Relaxed structures: Fddd TiSi2(010) on I4/mmm Nd2O2Te(103)

7 cells of TiSi2(010) on 4 of Nd2O2Te(103), with [30-1] along [010]; the film is strained by +3.8% and −3.1% in the plane and +0.1% along its normal. The learned potential PET-MAD placed the film on the substrate, for up to three pairs of terminations. DFT then relaxed up to 6 Å on each side of the interface, with the rest of the substrate held and the rest of the film rigid, and the same atoms of each slab alone.

The interface (56 Nd, 56 O, 84 Si, 28 Te and 42 Ti atoms), relaxed in r2SCAN+rVV10:
266
Lattice="8.0912 0 0 -4.0456 17.6846 0 0 0 46.08" pbc="T T F"
O 2.025 3.983 6.853
O 6.07 3.983 6.853
O 0.002 12.826 6.853
O 4.048 12.826 6.853
Nd 2.021 1.726 7.567
Nd 6.067 1.726 7.567
Nd -0.004 4.866 7.574
Nd 4.042 4.866 7.574
Te 2.017 7.786 7.55
Te 6.063 7.786 7.55
Nd -0.001 10.568 7.567
Nd 4.044 10.568 7.567
Nd -2.027 13.708 7.574
Nd 2.019 13.708 7.574
Te -0.006 16.628 7.55
Te 4.04 16.628 7.55
O 0 2.642 8.33
O 4.045 2.642 8.33
O -2.023 11.484 8.33
O 2.023 11.484 8.33
O 2.024 1.303 9.841
O 6.069 1.303 9.841
O 0.001 10.145 9.841
O 4.047 10.145 9.841
Te 2.023 5.015 10.536
Te 6.069 5.015 10.536
Nd -0.002 7.848 10.47
Nd 4.044 7.848 10.47
Te 0.001 13.857 10.536
Te 4.046 13.857 10.536
Nd -2.024 16.691 10.47
Nd 2.021 16.691 10.47
Nd 0 2.17 10.69
Nd 4.045 2.17 10.69
Nd -2.023 11.012 10.69
Nd 2.023 11.012 10.69
O 2.023 8.751 11.326
O 6.068 8.751 11.326
O 0 17.593 11.326
O 4.046 17.593 11.326
O 0 7.379 12.845
O 4.046 7.379 12.845
O -2.023 16.221 12.845
O 2.023 16.221 12.845
Nd 0 5.143 13.516
Nd 4.046 5.143 13.516
Nd -2.023 13.985 13.516
Nd 2.023 13.985 13.516
Te 2.023 2.264 13.58
Te 6.068 2.264 13.58
Nd 2.023 8.226 13.644
Nd 6.068 8.226 13.644
Te 0 11.106 13.58
Te 4.046 11.106 13.58
Nd 0 17.069 13.644
Nd 4.046 17.069 13.644
O 2.023 5.99 14.316
O 6.068 5.99 14.316
O 0 14.833 14.316
O 4.046 14.833 14.316
O 0 4.602 15.787
O 4.046 4.602 15.787
O -2.023 13.445 15.787
O 2.023 13.445 15.787
Nd 0 2.367 16.459
Nd 4.046 2.367 16.459
Te 0 8.329 16.523
Te 4.046 8.329 16.523
Nd -2.023 11.209 16.459
Nd 2.023 11.209 16.459
Te -2.023 17.172 16.523
Te 2.023 17.172 16.523
Nd 2.023 5.45 16.587
Nd 6.068 5.45 16.587
Nd 0 14.292 16.587
Nd 4.046 14.292 16.587
O 2.023 3.214 17.258
O 6.068 3.214 17.258
O 0 12.056 17.258
O 4.046 12.056 17.258
O 0 1.826 18.729
O 4.046 1.826 18.729
O -2.023 10.668 18.729
O 2.023 10.668 18.729
Nd 2.023 8.432 19.401
Nd 6.068 8.432 19.401
Nd 0 17.275 19.401
Nd 4.046 17.275 19.401
Nd 2.023 2.673 19.529
Nd 6.068 2.673 19.529
Te 0 5.553 19.465
Te 4.046 5.553 19.465
Nd 0 11.516 19.529
Nd 4.046 11.516 19.529
Te -2.023 14.395 19.465
Te 2.023 14.395 19.465
O 2.023 0.438 20.201
O 6.068 0.438 20.201
O 0 9.28 20.201
O 4.046 9.28 20.201
O 6.039 7.834 21.647
O 2 7.858 21.672
O 0.002 16.744 21.677
O 4.052 16.756 21.676
Te -2.058 11.658 22.275
Nd 0.036 14.49 22.347
Nd 4.044 14.495 22.305
Te 0.033 2.814 22.421
Nd 1.949 5.628 22.39
Nd 6.009 5.621 22.424
Nd -0.038 8.748 22.454
Nd 4.033 8.706 22.468
Te 1.997 11.577 22.47
Nd -2.016 17.557 22.48
Nd 2.025 17.608 22.476
Te 4.072 2.688 22.67
O -0.052 6.505 23.126
O -2.007 15.326 23.111
O 2.035 15.388 23.124
O 3.973 6.455 23.188
O 4.012 13.958 24.542
O 0.149 13.903 24.617
O 1.856 5.027 24.719
O 5.962 5.106 24.735
Te -1.927 8.955 25.128
Nd 4.125 11.672 25.161
Te 7.736 0.25 25.333
Nd 1.933 2.712 25.308
Nd -0.089 6.212 25.418
Te 2.195 8.833 25.423
Nd 0.184 11.779 25.438
Nd -2.017 14.643 25.356
Nd 2.081 14.945 25.431
Nd 3.902 6.001 25.468
Nd 5.826 2.958 25.722
O -1.958 12.406 25.709
Te -0.257 17.452 25.66
O 3.76 3.732 26.393
O 2.379 12.767 26.427
O -0.825 4.486 26.941
Si 0.085 3.227 27.808
Si 2.262 1.003 27.93
Si 4.108 15.651 27.857
Si 2.011 6.067 28.003
Si -0.757 8.23 27.975
Si -0.54 13.379 28.015
Si 4.208 10.722 28.065
Ti 7.471 0.744 28.242
Ti 3.03 13.194 28.204
Ti 3.239 3.385 28.272
Ti 3.099 8.384 28.28
Ti -0.887 15.968 28.361
Ti -0.761 5.753 28.529
Ti -1.003 10.81 28.491
Si 5.314 2.029 28.927
Si 5.134 6.989 28.961
Si 1.115 9.692 29.165
Si 1.211 14.741 29.168
Si 5.239 12.324 29.331
Si -2.86 17.153 29.426
Si 1.243 4.447 29.499
Si 1.255 17.235 29.512
Si 1.089 12.12 29.638
Si 5.215 4.545 29.689
Si 5.133 9.354 29.718
Si -2.869 14.638 29.681
Si 1.211 2.009 29.837
Si 1.173 7.298 29.791
Ti 3.28 0.766 30.454
Ti 7.26 3.295 30.468
Ti 3.193 5.817 30.523
Ti 3.151 10.887 30.515
Ti 3.188 15.914 30.512
Ti -0.892 8.346 30.584
Ti -0.874 13.422 30.572
Si 7.254 0.762 31.1
Si -0.829 15.947 31.122
Si 3.233 3.281 31.174
Si -0.87 5.817 31.219
Si 3.17 8.353 31.155
Si -0.879 10.864 31.173
Si 3.176 13.391 31.161
Si 5.253 2.041 31.77
Si 5.18 7.062 31.834
Si 1.156 9.625 31.847
Si 1.177 14.674 31.818
Si 1.18 4.573 31.942
Si 5.187 12.114 31.878
Si -2.865 17.192 31.921
Ti 5.211 4.55 32.435
Ti 5.202 9.6 32.437
Ti 1.164 12.145 32.43
Ti -2.878 14.662 32.424
Ti 1.182 17.204 32.392
Ti 1.181 2.033 32.462
Ti 1.165 7.086 32.452
Si 3.192 0.769 33.295
Si 7.238 3.296 33.295
Si 3.192 5.822 33.295
Si -0.853 8.348 33.295
Si 3.193 10.875 33.295
Si -0.853 13.401 33.295
Si 3.193 15.928 33.295
Si 7.238 0.771 33.826
Si 3.193 3.297 33.826
Si -0.853 5.824 33.826
Si 3.193 8.35 33.826
Si -0.853 10.876 33.826
Si 3.193 13.403 33.826
Si -0.853 15.929 33.826
Ti 5.214 2.031 34.635
Ti 1.168 4.558 34.635
Ti 5.214 7.084 34.635
Ti 1.168 9.61 34.635
Ti 5.214 12.137 34.635
Ti 1.168 14.663 34.635
Ti -2.877 17.189 34.635
Si 1.173 2.027 35.212
Si 5.218 4.553 35.212
Si 1.173 7.08 35.212
Si 5.218 9.606 35.212
Si 1.173 12.133 35.212
Si -2.873 14.659 35.212
Si 1.173 17.185 35.212
Si 3.2 0.766 35.924
Si 7.246 3.292 35.924
Si 3.2 5.819 35.924
Si -0.845 8.345 35.924
Si 3.2 10.871 35.924
Si -0.845 13.398 35.924
Si 3.2 15.924 35.924
Ti 7.245 0.77 36.573
Ti 3.199 3.296 36.573
Ti -0.846 5.823 36.573
Ti 3.199 8.349 36.573
Ti -0.846 10.875 36.573
Ti 3.199 13.402 36.573
Ti -0.846 15.928 36.573
Si 5.225 2.009 37.409
Si 1.18 4.535 37.409
Si 5.225 7.061 37.409
Si 1.18 9.588 37.409
Si 5.225 12.114 37.409
Si 1.18 14.64 37.409
Si -2.866 17.167 37.409
Si 1.193 2.125 37.692
Si 5.239 4.652 37.692
Si 1.193 7.178 37.692
Si 5.239 9.704 37.692
Si 1.193 12.231 37.692
Si -2.853 14.757 37.692
Si 1.193 17.284 37.692
Ti 3.17 0.743 38.668
Ti 7.216 3.27 38.668
Ti 3.17 5.796 38.668
Ti -0.875 8.322 38.668
Ti 3.17 10.849 38.668
Ti -0.875 13.375 38.668
Ti 3.17 15.902 38.668
Si 0.095 0.694 39.203
Si 4.14 3.22 39.203
Si 0.095 5.747 39.203
Si 4.14 8.273 39.203
Si 0.095 10.799 39.203
Si 4.14 13.326 39.203
Si 0.095 15.852 39.203

The strained slab of Fddd TiSi2(010) alone (84 Si and 42 Ti atoms), relaxed in r2SCAN+rVV10:
126
Lattice="8.0912 0 0 -4.0456 17.6846 0 0 0 25.6" pbc="T T F"
Si 3.263 0.635 7.182
Si 7.327 3.161 7.18
Si 3.237 5.694 7.18
Si -0.78 8.216 7.177
Si 3.38 10.732 7.175
Si -0.725 13.26 7.177
Si 3.249 15.791 7.182
Ti 7.134 0.656 7.647
Ti 3.086 3.186 7.647
Ti -0.955 5.712 7.646
Ti 3.093 8.235 7.647
Ti -0.962 10.759 7.647
Ti -0.957 15.816 7.649
Ti 3.085 13.288 7.653
Si 5.142 1.986 8.421
Si 1.093 4.509 8.438
Si 5.137 7.026 8.422
Si 1.097 9.563 8.412
Si 5.152 12.109 8.437
Si 1.096 14.621 8.439
Si -2.953 17.138 8.422
Si 1.039 1.964 8.741
Si 5.084 4.493 8.732
Si 1.041 7.02 8.736
Si -3.01 14.606 8.737
Si 1.039 17.128 8.737
Si 5.087 9.538 8.761
Si 1.033 12.071 8.751
Ti 3.075 0.72 9.825
Ti 7.119 3.245 9.824
Ti 3.078 5.771 9.826
Ti -0.967 8.299 9.821
Ti 3.07 10.827 9.814
Ti -0.973 13.354 9.822
Ti 3.077 15.879 9.827
Si 7.134 0.715 10.374
Si 3.091 3.24 10.375
Si -0.958 5.768 10.374
Si 3.09 8.295 10.374
Si -0.952 10.821 10.376
Si 3.09 13.347 10.378
Si -0.959 15.874 10.375
Si 5.108 1.976 11.085
Si 1.062 4.502 11.088
Si 5.108 7.029 11.087
Si 1.064 9.556 11.085
Si 5.109 12.082 11.088
Si 1.061 14.609 11.089
Si -2.985 17.134 11.087
Ti 1.065 1.982 11.65
Ti 1.065 7.033 11.649
Ti 1.065 17.138 11.65
Ti 5.111 4.508 11.651
Ti 5.111 9.562 11.65
Ti 1.064 12.088 11.653
Ti -2.981 14.611 11.652
Si 3.088 0.722 12.537
Si 7.134 3.248 12.537
Si 3.088 5.775 12.537
Si -0.957 8.301 12.537
Si 3.088 10.828 12.537
Si -0.957 13.354 12.537
Si 3.088 15.88 12.537
Si 7.134 0.724 13.068
Si 3.088 3.25 13.068
Si -0.957 5.776 13.068
Si 3.088 8.303 13.068
Si -0.957 10.829 13.068
Si 3.088 13.355 13.068
Si -0.957 15.882 13.068
Ti 5.109 1.984 13.877
Ti 1.064 4.51 13.877
Ti 5.109 7.037 13.877
Ti 1.064 9.563 13.877
Ti 5.109 12.089 13.877
Ti 1.064 14.616 13.877
Ti -2.982 17.142 13.877
Si 1.069 1.98 14.454
Si 5.114 4.506 14.454
Si 1.069 7.032 14.454
Si 5.114 9.559 14.454
Si 1.069 12.085 14.454
Si -2.977 14.612 14.454
Si 1.068 17.138 14.454
Si 3.096 0.719 15.166
Si 7.142 3.245 15.166
Si 3.096 5.771 15.166
Si -0.949 8.298 15.166
Si 3.096 10.824 15.166
Si -0.949 13.35 15.166
Si 3.096 15.877 15.166
Ti 7.141 0.723 15.815
Ti 3.095 3.249 15.815
Ti -0.95 5.775 15.815
Ti 3.095 8.302 15.815
Ti -0.95 10.828 15.815
Ti 3.095 13.354 15.815
Ti -0.95 15.881 15.815
Si 5.121 1.961 16.651
Si 1.076 4.488 16.651
Si 5.121 7.014 16.651
Si 1.076 9.54 16.651
Si 5.121 12.067 16.651
Si 1.076 14.593 16.651
Si -2.97 17.119 16.651
Si 1.089 2.078 16.934
Si 5.134 4.604 16.934
Si 1.089 7.131 16.934
Si 5.134 9.657 16.934
Si 1.089 12.184 16.934
Si -2.957 14.71 16.934
Si 1.089 17.236 16.934
Ti 3.066 0.696 17.91
Ti 7.112 3.222 17.91
Ti 3.066 5.749 17.91
Ti -0.98 8.275 17.91
Ti 3.066 10.802 17.91
Ti -0.98 13.328 17.91
Ti 3.066 15.854 17.91
Si -0.009 0.647 18.445
Si 4.036 3.173 18.445
Si -0.009 5.699 18.445
Si 4.036 8.226 18.445
Si -0.01 10.752 18.445
Si 4.036 13.278 18.445
Si -0.009 15.805 18.445
